Relaxed point defects in SrIn2O4 (Pnma)

Each is one defect in a periodic cell, named by the atoms that it adds and removes. Nearby atoms may have rearranged, and its site needn't be the most stable one. Unless it was free, the lattice is the bulk crystal's, which may come from another functional.

One interstitial In atom (In25O48Sr12, charge +2, atomic moments summing to 0.8 μB), loosely relaxed in r2SCAN:
85
Lattice="0 -9.8275 0 -9.8495 0 0 0 0 -11.5317" pbc="T T T"
In -7.629 -2.463 -11.386
O -3.776 -9.027 -11.32
O -3.776 -5.718 -11.319
O -3.608 -2.459 -11.313
O -0.825 -8.984 -10.712
O -0.827 -5.762 -10.711
O -0.739 -2.458 -10.62
In -5.741 -8.99 -10.311
In -9.151 -7.373 -10.258
In -5.741 -5.755 -10.312
In -9.316 -4.238 -10.078
In -9.313 -0.681 -10.078
In -5.304 -2.457 -10.039
Sr -2.558 -7.372 -9.785
Sr -2.513 -4.144 -9.767
Sr -2.512 -0.773 -9.766
O -7.819 -9.014 -9.593
O -7.82 -5.732 -9.594
O -7.808 -2.457 -9.343
O -5.157 -7.372 -9.042
O -5.06 -4.198 -8.996
O -5.057 -0.717 -8.994
O -0.231 -7.372 -8.302
O -0.316 -4.127 -8.206
O -0.319 -0.79 -8.207
O -2.898 -2.459 -7.756
O -2.871 -8.972 -7.701
O -2.872 -5.773 -7.702
Sr -7.442 -7.372 -7.522
Sr -7.398 -4.115 -7.439
Sr -7.398 -0.802 -7.437
In -4.244 -7.373 -7.062
In -0.824 -8.964 -6.968
In -0.824 -5.781 -6.967
In -4.157 -4.14 -7.035
In -0.846 -2.459 -6.981
In -4.156 -0.776 -7.034
O -5.633 -2.459 -6.729
O -5.69 -8.999 -6.631
O -5.689 -5.746 -6.631
O -8.684 -8.981 -6.017
O -8.683 -5.763 -6.018
O -8.701 -2.458 -6.03
O -1.185 -7.373 -5.47
O -1.236 -4.108 -5.523
O -1.236 -0.81 -5.524
O -4.113 -7.373 -4.901
O -4.077 -4.113 -4.913
O -4.077 -0.805 -4.913
In -9.107 -4.127 -4.619
In -5.456 -2.459 -4.64
In -9.108 -0.791 -4.618
In -5.595 -8.984 -4.504
In -9.032 -7.371 -4.518
In -5.595 -5.762 -4.504
O -6.941 -4.107 -4.083
O -6.941 -0.811 -4.085
Sr -2.413 -9.004 -3.998
Sr -2.413 -5.741 -3.997
Sr -2.361 -2.459 -3.982
O -6.958 -7.373 -3.821
O -9.646 -2.458 -3.287
O -9.565 -9.042 -3.221
O -9.565 -5.703 -3.221
O -4.728 -2.458 -2.553
O -4.761 -9.032 -2.498
O -4.758 -5.713 -2.499
Sr -7.328 -2.457 -2.506
O -2.05 -7.371 -1.939
O -2.017 -4.098 -1.906
O -2.015 -0.816 -1.906
Sr -7.321 -9.006 -1.773
Sr -7.32 -5.738 -1.777
In -0.697 -8.988 -1.307
In -0.695 -5.753 -1.306
In -4.123 -4.085 -1.25
In -0.715 -2.458 -1.254
In -4.147 -7.372 -1.243
In -4.123 -0.832 -1.25
O -9.054 -7.373 -0.865
O -8.947 -3.989 -0.779
O -8.944 -0.934 -0.779
O -6.151 -7.372 -0.254
O -6.111 -3.985 -0.189
O -6.112 -0.937 -0.185

O in place of one Sr atom (In24O49Sr11, charge -2), loosely relaxed in r2SCAN:
84
Lattice="0 -9.8275 0 -9.8495 0 0 0 0 -11.5317" pbc="T T T"
O -3.751 -9.03 -11.253
O -3.751 -5.735 -11.263
O -3.752 -2.475 -11.272
O -0.795 -9.026 -10.715
O -0.79 -2.492 -10.652
O -0.781 -5.722 -10.624
In -5.722 -9.027 -10.279
In -5.721 -5.753 -10.272
In -9.137 -4.102 -10.252
In -5.739 -2.47 -10.299
In -9.171 -0.823 -10.253
In -9.175 -7.403 -10.239
Sr -2.523 -7.391 -9.791
Sr -2.537 -4.095 -9.792
Sr -2.51 -0.833 -9.789
O -7.809 -9.024 -9.589
O -7.817 -5.753 -9.576
O -7.815 -2.468 -9.584
O -5.138 -7.393 -8.987
O -5.179 -4.1 -9.019
O -5.176 -0.844 -9.007
O -0.223 -7.413 -8.255
O -0.176 -4.059 -8.288
O -0.22 -0.822 -8.288
O -2.908 -9.077 -7.774
O -2.914 -5.692 -7.828
O -2.893 -2.481 -7.724
Sr -7.424 -7.405 -7.496
Sr -7.441 -4.118 -7.512
Sr -7.454 -0.829 -7.494
In -0.793 -5.669 -7.097
In -4.168 -7.392 -6.997
In -4.235 -4.114 -7.043
In -0.798 -2.466 -6.994
In -4.245 -0.838 -7.045
In -0.881 -9.06 -6.927
O -5.741 -2.499 -6.656
O -5.707 -9.028 -6.6
O -5.739 -5.728 -6.646
O -8.707 -8.997 -6.02
O -1.85 -7.162 -6.017
O -8.734 -5.814 -5.986
O -8.634 -2.501 -6
O -1.142 -0.914 -5.585
O -1.208 -4.12 -5.544
O -1.248 -7.908 -4.851
O -4.26 -7.321 -4.881
O -4.141 -4.109 -4.898
O -4.185 -0.907 -4.933
In -8.991 -7.427 -4.451
In -5.635 -5.736 -4.484
In -9.106 -4.119 -4.534
In -5.629 -2.482 -4.5
In -9.071 -0.823 -4.533
In -5.445 -9.038 -4.418
Sr -2.413 -2.277 -3.987
Sr -2.44 -5.938 -3.937
O -6.955 -0.845 -3.874
O -6.946 -7.376 -3.802
O -6.995 -4.119 -3.848
O -9.622 -5.75 -3.233
O -9.635 -2.473 -3.247
O -9.4 -9.071 -3.145
O -4.729 -5.745 -2.469
O -4.74 -2.472 -2.483
O -4.868 -9.03 -2.371
O -2.038 -4.11 -1.878
Sr -7.329 -2.46 -1.782
O -2.046 -0.892 -1.785
Sr -7.335 -9.032 -1.728
O -2.045 -7.324 -1.727
Sr -7.319 -5.759 -1.745
In -0.755 -9.025 -1.389
In -0.684 -2.478 -1.264
In -4.133 -7.399 -1.214
In -0.68 -5.737 -1.248
In -4.13 -4.107 -1.22
In -4.13 -0.826 -1.22
O -9.039 -4.109 -0.853
O -9.049 -7.361 -0.838
O -9.05 -0.866 -0.841
O -6.123 -7.372 -0.189
O -6.137 -4.112 -0.228
O -6.13 -0.851 -0.208

O in place of one Sr atom (In24O49Sr11, charge -4), loosely relaxed in r2SCAN:
84
Lattice="0 -9.8275 0 -9.8495 0 0 0 0 -11.5317" pbc="T T T"
O -3.757 -9.103 -11.316
O -3.747 -2.475 -11.282
O -3.79 -5.595 -11.202
O -0.745 -9.08 -10.777
O -0.77 -2.487 -10.646
O -0.683 -5.609 -10.543
In -5.714 -9.018 -10.382
In -9.201 -7.395 -10.312
In -5.722 -5.744 -10.341
In -5.72 -2.471 -10.323
In -9.16 -0.8 -10.315
In -9.098 -4.074 -10.24
Sr -2.508 -7.35 -9.944
Sr -2.498 -4.075 -9.774
Sr -2.481 -0.812 -9.839
O -7.786 -9.008 -9.646
O -7.774 -5.745 -9.595
O -7.801 -2.447 -9.584
O -5.152 -7.4 -9.06
O -5.184 -4.087 -9.027
O -5.161 -0.818 -9.044
O -0.204 -7.412 -8.322
O -0.207 -0.81 -8.301
O -0.156 -4.075 -8.243
O -2.896 -9.031 -7.771
O -2.886 -5.724 -7.754
O -2.885 -2.464 -7.738
Sr -7.452 -7.391 -7.556
Sr -7.432 -4.101 -7.536
Sr -7.452 -0.821 -7.538
In -4.241 -7.39 -7.128
In -0.778 -5.736 -7.053
In -4.235 -4.104 -7.075
In -4.242 -0.823 -7.086
In -0.782 -2.46 -7.008
In -0.865 -9.024 -6.948
O -5.747 -5.711 -6.716
O -5.737 -2.48 -6.69
O -5.717 -9.037 -6.64
O -8.67 -9.024 -6.051
O -8.625 -5.734 -6.03
O -8.625 -2.483 -6.027
O -1.114 -7.319 -5.666
O -1.203 -4.106 -5.558
O -1.141 -0.886 -5.599
O -4.249 -7.299 -5.045
O -4.179 -0.916 -4.974
O -4.15 -4.107 -4.945
In -9.061 -7.409 -4.562
In -9.098 -4.124 -4.564
In -9.055 -0.821 -4.562
In -5.638 -5.735 -4.547
In -5.632 -2.48 -4.535
In -5.401 -9.026 -4.442
Sr -2.407 -6.062 -4.023
Sr -2.402 -2.296 -3.994
O -6.96 -7.361 -3.901
O -6.987 -4.12 -3.879
O -6.967 -0.876 -3.925
O -9.656 -5.771 -3.269
O -9.633 -2.478 -3.292
O -9.453 -9.03 -3.226
O -2.54 -8.183 -2.945
O -4.705 -5.761 -2.529
O -4.725 -2.515 -2.524
O -5.087 -9.14 -2.383
O -2.014 -4.106 -1.908
Sr -7.263 -5.77 -1.796
Sr -7.308 -2.468 -1.817
O -2.064 -0.992 -1.769
Sr -7.45 -9.029 -1.745
In -1.056 -8.891 -1.613
In -3.97 -7.513 -1.456
In -0.647 -2.468 -1.272
In -4.152 -0.858 -1.274
In -0.624 -5.671 -1.225
In -4.099 -4.14 -1.233
O -8.972 -7.274 -0.873
O -8.997 -4.085 -0.875
O -8.998 -0.94 -0.889
O -1.96 -7.147 -0.743
O -6.028 -7.37 -0.283
O -6.148 -4.087 -0.275
O -6.149 -0.884 -0.225

O in place of one Sr atom (In24O49Sr11, charge -1, atomic moments summing to 0.9 μB), loosely relaxed in r2SCAN:
84
Lattice="0 -9.8275 0 -9.8495 0 0 0 0 -11.5317" pbc="T T T"
O -3.751 -9.029 -11.259
O -3.751 -5.732 -11.267
O -3.752 -2.474 -11.271
O -0.789 -9.02 -10.698
O -0.784 -2.498 -10.657
O -0.777 -5.736 -10.61
In -5.73 -9.027 -10.291
In -5.73 -5.749 -10.286
In -9.135 -4.104 -10.256
In -5.735 -2.473 -10.296
In -9.159 -0.831 -10.271
In -9.182 -7.404 -10.242
Sr -2.529 -7.39 -9.797
Sr -2.533 -4.101 -9.79
Sr -2.509 -0.841 -9.803
O -7.822 -9.017 -9.581
O -7.828 -5.763 -9.571
O -7.811 -2.474 -9.587
O -5.158 -7.391 -9.005
O -5.167 -4.11 -9.021
O -5.179 -0.836 -9.009
O -0.18 -4.074 -8.285
O -0.204 -0.862 -8.309
O -0.28 -7.408 -8.21
O -2.909 -9.061 -7.763
O -2.901 -5.72 -7.767
O -2.889 -2.484 -7.724
Sr -7.455 -7.4 -7.505
Sr -7.441 -4.118 -7.515
Sr -7.452 -0.835 -7.497
In -0.808 -5.659 -7.087
In -4.25 -0.84 -7.059
In -0.868 -9.127 -7.003
In -4.244 -7.392 -7.044
In -4.24 -4.108 -7.042
In -0.8 -2.485 -6.995
O -5.742 -2.497 -6.66
O -5.722 -9.014 -6.596
O -5.756 -5.729 -6.643
O -8.753 -8.967 -6.004
O -8.773 -5.845 -5.98
O -8.644 -2.509 -6
O -1.848 -7.24 -5.861
O -1.136 -0.907 -5.608
O -1.212 -4.14 -5.541
O -4.184 -0.897 -4.95
O -4.19 -7.296 -4.921
O -4.14 -4.094 -4.899
O -1.273 -7.935 -4.791
In -5.615 -5.715 -4.488
In -9.104 -4.121 -4.529
In -5.636 -2.472 -4.504
In -9.065 -0.829 -4.534
In -5.405 -9.031 -4.425
In -8.921 -7.418 -4.429
Sr -2.416 -2.239 -3.984
Sr -2.447 -5.825 -3.873
O -6.997 -4.122 -3.854
O -6.954 -0.836 -3.881
O -6.897 -7.369 -3.813
O -9.643 -2.473 -3.254
O -9.408 -9.053 -3.168
O -9.626 -5.769 -3.245
O -4.713 -5.737 -2.481
O -4.733 -2.464 -2.491
O -4.828 -9.022 -2.395
O -2.038 -4.115 -1.877
Sr -7.332 -2.464 -1.778
O -2.04 -0.885 -1.782
Sr -7.324 -9.035 -1.733
O -2.038 -7.318 -1.736
Sr -7.314 -5.752 -1.739
In -0.754 -9.02 -1.387
In -0.688 -2.484 -1.266
In -4.127 -7.393 -1.216
In -0.67 -5.741 -1.233
In -4.133 -4.096 -1.216
In -4.127 -0.824 -1.222
O -9.042 -4.118 -0.859
O -9.055 -0.86 -0.855
O -9.046 -7.364 -0.843
O -6.121 -7.373 -0.201
O -6.138 -4.111 -0.231
O -6.131 -0.849 -0.209

O in place of one Sr atom (In24O49Sr11, charge -3, atomic moments summing to 0.9 μB), loosely relaxed in r2SCAN:
84
Lattice="0 -9.8275 0 -9.8495 0 0 0 0 -11.5317" pbc="T T T"
O -3.772 -9.085 -11.309
O -3.799 -5.659 -11.256
O -3.747 -2.482 -11.292
O -0.759 -9.072 -10.752
O -0.776 -2.493 -10.662
O -0.715 -5.648 -10.6
In -5.725 -9.028 -10.356
In -9.187 -7.397 -10.301
In -5.726 -5.747 -10.336
In -5.726 -2.473 -10.329
In -9.167 -0.811 -10.297
In -9.124 -4.089 -10.239
Sr -2.503 -7.371 -9.949
Sr -2.514 -4.104 -9.791
Sr -2.497 -0.822 -9.829
O -7.797 -9.015 -9.638
O -7.792 -5.75 -9.61
O -7.81 -2.454 -9.603
O -5.158 -7.398 -9.056
O -5.176 -4.097 -9.039
O -5.162 -0.832 -9.042
O -0.216 -7.411 -8.322
O -0.176 -4.088 -8.259
O -0.219 -0.813 -8.303
O -2.898 -9.029 -7.781
O -2.886 -5.733 -7.761
O -2.887 -2.47 -7.747
Sr -7.452 -7.394 -7.544
Sr -7.432 -4.106 -7.541
Sr -7.451 -0.825 -7.538
In -4.229 -7.392 -7.111
In -4.228 -4.108 -7.076
In -4.237 -0.824 -7.081
In -0.784 -5.745 -7.047
In -0.788 -2.462 -7.014
In -0.868 -9.019 -6.947
O -5.733 -5.722 -6.704
O -5.73 -2.487 -6.687
O -5.717 -9.03 -6.647
O -8.672 -9.024 -6.054
O -8.628 -5.735 -6.029
O -8.627 -2.484 -6.029
O -1.133 -7.32 -5.639
O -1.199 -4.103 -5.559
O -1.142 -0.882 -5.599
O -4.207 -7.32 -5.011
O -4.178 -0.901 -4.971
O -4.144 -4.106 -4.941
In -9.073 -7.41 -4.564
In -9.085 -4.117 -4.568
In -9.059 -0.819 -4.564
In -5.443 -9.026 -4.465
In -5.624 -5.748 -4.545
In -5.623 -2.477 -4.531
Sr -2.411 -5.942 -4.06
Sr -2.402 -2.276 -4.006
O -6.96 -7.367 -3.905
O -6.977 -4.121 -3.878
O -6.961 -0.862 -3.92
O -9.65 -5.762 -3.27
O -9.624 -2.478 -3.282
O -9.436 -9.031 -3.225
O -2.414 -8.055 -2.8
O -4.708 -5.763 -2.528
O -4.73 -2.499 -2.521
O -5.006 -9.094 -2.403
O -2.02 -4.116 -1.925
Sr -7.395 -9.028 -1.776
Sr -7.274 -5.766 -1.802
Sr -7.322 -2.456 -1.814
O -2.06 -0.961 -1.791
In -0.862 -8.991 -1.483
In -4.07 -7.461 -1.35
In -0.616 -5.681 -1.256
In -0.67 -2.474 -1.282
In -4.144 -0.846 -1.268
In -4.113 -4.129 -1.244
O -9.001 -7.327 -0.886
O -1.968 -7.197 -0.867
O -9.006 -4.085 -0.871
O -9.057 -0.869 -0.897
O -6.08 -7.376 -0.27
O -6.146 -4.095 -0.275
O -6.152 -0.874 -0.236

O in place of one Sr atom (In24O49Sr11, charge +1, atomic moments summing to 0.9 μB), loosely relaxed in r2SCAN:
84
Lattice="0 -9.8275 0 -9.8495 0 0 0 0 -11.5317" pbc="T T T"
O -3.761 -9.019 -11.283
O -3.758 -5.73 -11.297
O -3.761 -2.471 -11.271
O -0.778 -9.015 -10.7
O -0.773 -2.484 -10.651
O -0.771 -5.732 -10.61
In -5.745 -9.03 -10.319
In -5.741 -5.74 -10.318
In -5.728 -2.472 -10.284
In -9.152 -0.825 -10.276
In -9.17 -7.395 -10.243
In -9.135 -4.098 -10.241
Sr -2.503 -7.388 -9.856
Sr -2.525 -4.1 -9.792
Sr -2.51 -0.834 -9.828
O -7.823 -9.014 -9.583
O -7.819 -5.759 -9.574
O -7.801 -2.469 -9.579
O -5.184 -7.383 -9.06
O -5.163 -4.135 -8.994
O -5.18 -0.819 -8.998
O -0.182 -4.086 -8.274
O -0.191 -0.857 -8.302
O -0.27 -7.393 -8.205
O -2.885 -9.041 -7.764
O -2.882 -5.761 -7.714
O -2.883 -2.486 -7.721
Sr -7.452 -7.401 -7.507
Sr -7.434 -4.136 -7.513
Sr -7.438 -0.832 -7.51
In -4.231 -7.418 -7.187
In -0.817 -5.68 -7.063
In -4.224 -0.844 -7.066
In -0.835 -9.101 -7.026
In -4.205 -4.114 -7.029
In -0.799 -2.489 -7.004
O -5.73 -2.516 -6.654
O -5.671 -8.961 -6.567
O -5.641 -5.833 -6.543
O -8.724 -8.971 -6.007
O -8.756 -5.822 -5.983
O -8.649 -2.496 -6.003
O -1.138 -0.871 -5.62
O -1.41 -7.506 -5.457
O -1.216 -4.136 -5.542
O -3.756 -7.471 -5.012
O -4.197 -0.89 -4.961
O -4.131 -4.097 -4.886
O -2.472 -8.107 -4.65
In -8.958 -7.408 -4.472
In -9.102 -4.101 -4.531
In -5.629 -2.468 -4.499
In -9.067 -0.816 -4.537
In -5.503 -9.1 -4.428
In -5.637 -5.645 -4.441
Sr -2.412 -2.15 -3.966
O -6.835 -7.368 -3.907
O -6.971 -0.846 -3.879
Sr -2.37 -5.643 -3.847
O -7.006 -4.096 -3.845
O -9.641 -5.77 -3.263
O -9.658 -2.455 -3.261
O -9.45 -9.009 -3.21
O -4.673 -5.746 -2.539
O -4.73 -2.456 -2.499
O -4.846 -9.012 -2.432
O -2.032 -4.096 -1.867
Sr -7.333 -2.458 -1.768
O -2.043 -0.87 -1.776
Sr -7.341 -9.027 -1.745
O -2.036 -7.298 -1.75
Sr -7.332 -5.747 -1.735
In -0.755 -9.008 -1.389
In -0.687 -2.47 -1.261
In -4.126 -7.394 -1.24
In -0.663 -5.731 -1.221
In -4.129 -4.086 -1.218
In -4.131 -0.811 -1.227
O -9.049 -7.363 -0.852
O -9.042 -4.111 -0.855
O -9.058 -0.836 -0.871
O -6.121 -7.366 -0.242
O -6.128 -4.109 -0.239
O -6.134 -0.845 -0.218

O in place of one In atom (In23O49Sr12, charge +1, atomic moments summing to 1.7 μB), loosely relaxed in r2SCAN:
84
Lattice="0 -9.8275 0 -9.8495 0 0 0 0 -11.5317" pbc="T T T"
O -3.747 -9.005 -11.409
O -3.722 -5.702 -11.244
O -3.727 -2.468 -11.236
O -0.801 -9.006 -10.674
O -0.793 -5.747 -10.66
O -0.795 -2.451 -10.669
In -5.763 -9.012 -10.384
In -9.156 -7.38 -10.259
In -5.726 -5.725 -10.301
In -5.722 -2.464 -10.289
In -9.156 -0.814 -10.266
In -9.167 -4.095 -10.242
Sr -2.491 -7.379 -9.776
Sr -2.501 -4.097 -9.751
Sr -2.497 -0.816 -9.763
O -7.806 -9.012 -9.605
O -7.802 -5.742 -9.618
O -7.797 -2.454 -9.615
O -5.137 -7.403 -9.073
O -5.165 -4.113 -8.981
O -5.123 -0.787 -9.049
O -0.227 -7.376 -8.273
O -0.219 -4.113 -8.277
O -0.225 -0.825 -8.292
O -2.888 -9.011 -7.671
O -2.903 -5.766 -7.658
O -2.873 -2.497 -7.719
Sr -7.493 -7.365 -7.523
Sr -7.437 -4.112 -7.515
Sr -7.478 -0.854 -7.524
In -4.233 -7.39 -7.112
In -4.194 -0.885 -7.05
In -0.783 -9.023 -6.996
In -0.802 -5.741 -6.982
In -4.233 -4.106 -7.01
In -0.789 -2.472 -6.997
O -5.664 -9.03 -6.873
O -5.656 -5.845 -6.552
O -5.717 -2.459 -6.625
O -8.649 -8.998 -6.014
O -8.664 -5.733 -6.004
O -8.66 -2.49 -6.027
O -1.263 -7.384 -5.525
O -1.214 -4.12 -5.542
O -1.155 -0.842 -5.55
O -3.99 -0.932 -4.963
O -4.175 -4.128 -4.88
O -4.227 -7.573 -4.684
In -9.071 -7.356 -4.536
In -9.068 -4.089 -4.527
In -5.636 -2.328 -4.461
In -9.017 -0.851 -4.54
In -5.73 -5.641 -4.42
O -5.042 -8.615 -4.096
Sr -2.307 -9.122 -4.029
Sr -2.397 -5.731 -3.958
Sr -2.388 -2.521 -4
O -6.999 -4.03 -3.815
O -7.091 -7.125 -3.731
O -7.071 -0.971 -3.723
O -9.652 -9.013 -3.288
O -9.722 -5.717 -3.272
O -9.726 -2.473 -3.271
O -4.639 -8.848 -2.734
O -4.663 -5.722 -2.515
O -4.655 -2.433 -2.499
Sr -7.28 -9.002 -2.031
O -2.042 -7.377 -1.922
O -2.052 -4.103 -1.886
O -2.051 -0.803 -1.918
Sr -7.349 -2.451 -1.751
Sr -7.363 -5.714 -1.697
In -0.651 -9.003 -1.286
In -0.687 -5.732 -1.266
In -0.684 -2.456 -1.278
In -4.067 -7.267 -1.169
In -4.122 -4.078 -1.213
In -4.07 -0.894 -1.175
O -9.047 -7.374 -0.87
O -9.051 -0.807 -0.873
O -9.069 -4.094 -0.844
O -6.075 -7.368 -0.297
O -6.07 -0.801 -0.308
O -6.093 -4.088 -0.22

O in place of one In atom (In23O49Sr12, charge -1), loosely relaxed in r2SCAN:
84
Lattice="0 -9.8275 0 -9.8495 0 0 0 0 -11.5317" pbc="T T T"
O -3.728 -5.742 -11.263
O -3.729 -9.019 -11.19
O -3.728 -2.454 -11.233
O -0.76 -9.009 -10.69
O -0.774 -5.738 -10.653
O -0.777 -2.454 -10.652
In -5.762 -9.019 -10.341
In -9.128 -7.383 -10.263
In -5.723 -5.732 -10.302
In -5.712 -2.443 -10.261
In -9.132 -0.81 -10.26
In -9.157 -4.09 -10.231
Sr -2.452 -7.385 -9.833
Sr -2.509 -4.095 -9.775
Sr -2.483 -0.814 -9.766
O -7.809 -5.732 -9.592
O -7.803 -2.455 -9.569
O -7.81 -9.007 -9.547
O -5.221 -7.388 -9.02
O -5.15 -4.106 -8.996
O -5.204 -0.774 -8.927
O -0.227 -7.372 -8.27
O -0.218 -4.102 -8.272
O -0.217 -0.812 -8.276
O -2.869 -2.493 -7.752
O -2.888 -8.995 -7.711
O -2.875 -5.698 -7.74
Sr -7.474 -7.354 -7.494
Sr -7.44 -4.099 -7.514
Sr -7.455 -0.826 -7.475
In -4.173 -7.285 -7.21
In -0.801 -9.011 -6.963
In -0.806 -5.731 -6.986
In -4.247 -4.073 -7.012
In -0.802 -2.463 -6.991
In -4.164 -0.881 -7.018
O -5.702 -5.771 -6.622
O -5.739 -2.471 -6.629
O -5.585 -8.936 -6.535
O -8.662 -8.978 -6.013
O -8.682 -5.731 -6.015
O -8.675 -2.48 -6.036
O -1.307 -7.37 -5.528
O -1.218 -4.117 -5.544
O -1.173 -0.831 -5.537
O -5.469 -8.565 -5.126
O -4.335 -7.604 -5.057
O -3.949 -1.09 -4.988
O -4.157 -4.193 -4.893
In -9.1 -7.346 -4.508
In -9.053 -4.091 -4.526
In -5.607 -2.347 -4.453
In -9.061 -0.841 -4.527
In -5.736 -5.709 -4.45
Sr -2.625 -9.138 -3.982
Sr -2.376 -2.545 -3.972
Sr -2.416 -5.765 -3.943
O -6.986 -4.036 -3.831
O -7.1 -1.016 -3.77
O -7.164 -7.052 -3.694
O -9.661 -9.011 -3.303
O -9.794 -5.689 -3.289
O -9.718 -2.49 -3.266
O -4.648 -5.767 -2.531
O -4.681 -2.472 -2.469
O -4.578 -9.024 -2.422
Sr -7.061 -8.989 -2.185
O -2.016 -7.381 -1.88
O -2.053 -4.11 -1.852
O -2.01 -0.832 -1.879
Sr -7.347 -5.72 -1.688
Sr -7.329 -2.437 -1.741
In -0.598 -9.015 -1.325
In -0.687 -5.741 -1.264
In -0.679 -2.453 -1.266
In -4.104 -7.397 -1.195
In -4.136 -4.108 -1.211
In -4.098 -0.827 -1.188
O -9.032 -7.356 -0.868
O -9.025 -0.827 -0.864
O -9.06 -4.092 -0.838
O -6.108 -7.365 -0.232
O -6.099 -4.089 -0.202
O -6.103 -0.835 -0.206

O in place of one In atom (In23O49Sr12, charge -3), loosely relaxed in r2SCAN:
84
Lattice="0 -9.8275 0 -9.8495 0 0 0 0 -11.5317" pbc="T T T"
O -3.698 -5.721 -11.261
O -3.698 -2.47 -11.262
O -3.69 -9.009 -11.205
O -0.747 -9.01 -10.669
O -0.772 -5.729 -10.635
O -0.771 -2.462 -10.636
In -5.709 -9.011 -10.284
In -5.699 -5.738 -10.28
In -5.7 -2.454 -10.282
In -9.116 -7.382 -10.226
In -9.149 -4.097 -10.22
In -9.115 -0.809 -10.226
Sr -2.48 -7.376 -9.76
Sr -2.51 -4.095 -9.751
Sr -2.48 -0.816 -9.761
O -7.791 -5.73 -9.584
O -7.791 -2.462 -9.583
O -7.778 -9.009 -9.535
O -5.032 -7.341 -9.065
O -5.034 -0.853 -9.065
O -5.127 -4.096 -9.007
O -0.216 -7.37 -8.264
O -0.202 -4.097 -8.258
O -0.216 -0.823 -8.264
O -2.849 -9.011 -7.707
O -2.859 -5.69 -7.732
O -2.859 -2.503 -7.732
Sr -7.442 -4.097 -7.51
Sr -7.441 -7.421 -7.378
Sr -7.44 -0.772 -7.376
O -5.542 -9.01 -7.075
In -4.185 -7.307 -7.041
In -0.798 -5.733 -6.97
In -4.251 -4.097 -7.001
In -0.798 -2.46 -6.97
In -4.185 -0.885 -7.041
In -0.85 -9.011 -6.944
O -5.747 -5.722 -6.656
O -5.747 -2.469 -6.657
O -8.839 -9.011 -5.976
O -8.675 -5.717 -6.001
O -8.674 -2.477 -6.002
O -6.334 -9.007 -5.816
O -1.226 -7.335 -5.506
O -1.196 -4.097 -5.527
O -1.225 -0.859 -5.506
O -4.017 -7.148 -4.991
O -4.016 -1.045 -4.991
O -4.171 -4.096 -4.882
In -9.095 -7.358 -4.494
In -5.637 -5.834 -4.462
In -9.024 -4.097 -4.506
In -5.636 -2.359 -4.463
In -9.095 -0.838 -4.495
Sr -2.818 -9.01 -4.067
Sr -2.402 -5.707 -3.967
Sr -2.401 -2.485 -3.968
O -6.953 -4.098 -3.83
O -7.152 -7.097 -3.691
O -7.152 -1.097 -3.691
O -9.596 -9.012 -3.236
O -9.735 -5.691 -3.248
O -9.735 -2.503 -3.248
O -4.68 -5.74 -2.459
O -4.68 -2.452 -2.459
O -4.596 -9.01 -2.39
Sr -7.061 -9.01 -2.186
O -2.007 -7.369 -1.867
O -2.007 -0.823 -1.867
O -2.035 -4.097 -1.834
Sr -7.326 -5.735 -1.711
Sr -7.325 -2.46 -1.712
In -0.61 -9.01 -1.31
In -0.68 -2.451 -1.25
In -4.092 -7.378 -1.177
In -0.68 -5.741 -1.25
In -4.121 -4.096 -1.208
In -4.092 -0.813 -1.177
O -9.027 -7.352 -0.832
O -9.049 -4.097 -0.823
O -9.027 -0.841 -0.833
O -6.098 -7.372 -0.208
O -6.094 -4.098 -0.193
O -6.098 -0.821 -0.209

O in place of one In atom (In23O49Sr12, charge -5), loosely relaxed in r2SCAN:
84
Lattice="0 -9.8275 0 -9.8495 0 0 0 0 -11.5317" pbc="T T T"
O -3.672 -5.677 -11.257
O -3.672 -2.514 -11.261
O -3.716 -9.009 -11.118
O -0.816 -9.008 -10.678
O -0.802 -5.707 -10.573
O -0.8 -2.48 -10.572
In -5.707 -5.715 -10.273
In -5.708 -2.474 -10.274
In -9.188 -7.388 -10.248
In -9.173 -4.094 -10.183
In -9.181 -0.799 -10.247
In -5.722 -9.012 -10.063
Sr -2.514 -7.358 -9.655
Sr -2.546 -4.093 -9.705
Sr -2.507 -0.828 -9.661
O -7.93 -9.005 -9.641
O -7.83 -5.735 -9.562
O -7.827 -2.453 -9.558
O -4.863 -7.183 -9.083
O -4.853 -1.008 -9.091
O -5.181 -4.094 -8.987
O -0.241 -7.37 -8.225
O -0.224 -4.093 -8.216
O -0.239 -0.822 -8.225
O -6.002 -9.016 -7.82
O -2.882 -5.67 -7.69
O -2.888 -2.512 -7.683
O -2.866 -9.01 -7.638
Sr -7.581 -7.342 -7.484
Sr -7.488 -4.098 -7.486
Sr -7.582 -0.854 -7.473
In -4.455 -7.486 -6.971
In -4.255 -4.102 -6.997
In -4.444 -0.725 -6.976
In -0.821 -9.011 -6.926
In -0.889 -5.718 -6.926
In -0.891 -2.471 -6.923
O -5.834 -5.702 -6.647
O -5.831 -2.495 -6.647
O -8.762 -5.693 -5.99
O -8.761 -2.503 -5.988
O -8.649 -9.009 -5.944
O -5.057 -9.02 -5.576
O -1.197 -7.386 -5.48
O -1.225 -4.097 -5.453
O -1.195 -0.807 -5.477
O -3.918 -6.873 -5.002
O -3.91 -1.329 -4.999
O -4.159 -4.1 -4.854
In -9.149 -7.323 -4.471
In -5.591 -5.708 -4.463
In -9.021 -4.098 -4.474
In -5.586 -2.483 -4.461
In -9.147 -0.871 -4.47
Sr -2.92 -9.015 -4.304
Sr -2.369 -5.699 -3.867
Sr -2.367 -2.502 -3.866
O -7.19 -1.276 -3.85
O -7.193 -6.915 -3.849
O -6.958 -4.095 -3.783
Sr -6.287 -9.01 -3.649
O -9.539 -9.011 -3.257
O -9.738 -5.676 -3.203
O -9.734 -2.518 -3.201
O -4.37 -9.01 -2.361
O -4.723 -5.768 -2.403
O -4.723 -2.428 -2.401
O -2.007 -7.346 -1.822
O -2.052 -4.096 -1.807
O -2.006 -0.847 -1.82
Sr -7.336 -5.86 -1.678
Sr -7.336 -2.332 -1.681
In -0.582 -9.009 -1.343
In -0.712 -5.723 -1.192
In -4.153 -4.099 -1.185
In -0.709 -2.466 -1.19
In -4.091 -7.391 -1.068
In -4.094 -0.801 -1.069
O -9.12 -7.296 -0.812
O -9.058 -4.095 -0.783
O -9.118 -0.891 -0.811
O -6.137 -4.096 -0.195
O -6.067 -7.35 -0.097
O -6.07 -0.841 -0.099
